Relaxed crystal structures

Pb2TeSe (I41/amd), relaxed in r2SCAN+rVV10:
{"group": "I4_1/amd", "origin": 1, "cell": {"a": 6.335, "c": 12.615}, "sites": [["Te", "4a", 0, 0, 0], ["Se", "4b", 0, 0, 0.5], ["Pb", "8e", 0, 0, 0.2593]]}

Ge2TeSe (R3m), relaxed in rev-vdW-DF2:
{"group": "R3m", "cell": {"a": 4.092, "c": 20.974}, "sites": [["Te", "3a", 0, 0, 0], ["Ge", "3a", 0, 0, 0.7407], ["Se", "3a", 0, 0, 0.502], ["Ge", "3a", 0, 0, 0.2308]]}

Ge4Te3Se (R3m), relaxed in r2SCAN+rVV10:
{"group": "R3m", "cell": {"a": 4.112, "c": 42.824}, "sites": [["Se", "3a", 0, 0, 0], ["Ge", "3a", 0, 0, 0.3621], ["Te", "3a", 0, 0, 0.7461], ["Ge", "3a", 0, 0, 0.114], ["Te", "3a", 0, 0, 0.4983], ["Ge", "3a", 0, 0, 0.8662], ["Te", "3a", 0, 0, 0.2507], ["Ge", "3a", 0, 0, 0.6187]]}

Ge4Te3Se (R3m), relaxed in r2SCAN+rVV10:
{"group": "R3m", "cell": {"a": 3.955, "c": 48.265}, "sites": [["Se", "3a", 0, 0, 0], ["Ge", "3a", 0, 0, 0.3592], ["Ge", "3a", 0, 0, 0.7316], ["Te", "3a", 0, 0, 0.0961], ["Te", "3a", 0, 0, 0.5006], ["Ge", "3a", 0, 0, 0.8649], ["Ge", "3a", 0, 0, 0.2363], ["Te", "3a", 0, 0, 0.6006]]}

Ge4Te3Se (Pm), relaxed in r2SCAN+rVV10:
{"group": "Pm", "cell": {"a": 11.54, "b": 4.05, "c": 4.658, "beta": 89.28}, "sites": [["Ge", "1a", 0.123, 0, 0.09], ["Ge", "1b", 0.3636, 0.5, 0.6354], ["Ge", "1b", 0.856, 0.5, 0.9076], ["Ge", "1a", 0.6047, 0, 0.4182], ["Te", "1a", 0.8388, 0, 0.51], ["Te", "1b", 0.6216, 0.5, 0.0191], ["Te", "1b", 0.1322, 0.5, 0.4913], ["Se", "1a", 0.3384, 0, 0.9876]]}

Ge4Te3Se (R-3m), relaxed in r2SCAN+rVV10:
{"group": "R-3m", "cell": {"a": 7.899, "c": 24.31}, "sites": [["Ge", "6c", 0, 0, 0.1284], ["Ge", "18h", 0.4965, 0.5035, 0.1284], ["Se", "6c", 0, 0, 0.4092], ["Te", "18h", 0.4998, 0.5002, 0.4003]]}

Ge4Te3Se (P63mc), relaxed in r2SCAN+rVV10:
{"group": "P6_3mc", "cell": {"a": 7.887, "c": 16.205}, "sites": [["Se", "2b", "1/3", "2/3", 0.1139], ["Te", "6c", 0.8317, 0.1683, 0.1016], ["Ge", "2b", "1/3", "2/3", 0.6962], ["Ge", "6c", 0.1701, 0.8299, 0.1931], ["Ge", "2a", 0, 0, 0.3086], ["Ge", "6c", 0.4964, 0.5036, 0.3093], ["Se", "2b", "1/3", "2/3", 0.3887], ["Te", "6c", 0.8333, 0.1667, 0.4014]]}
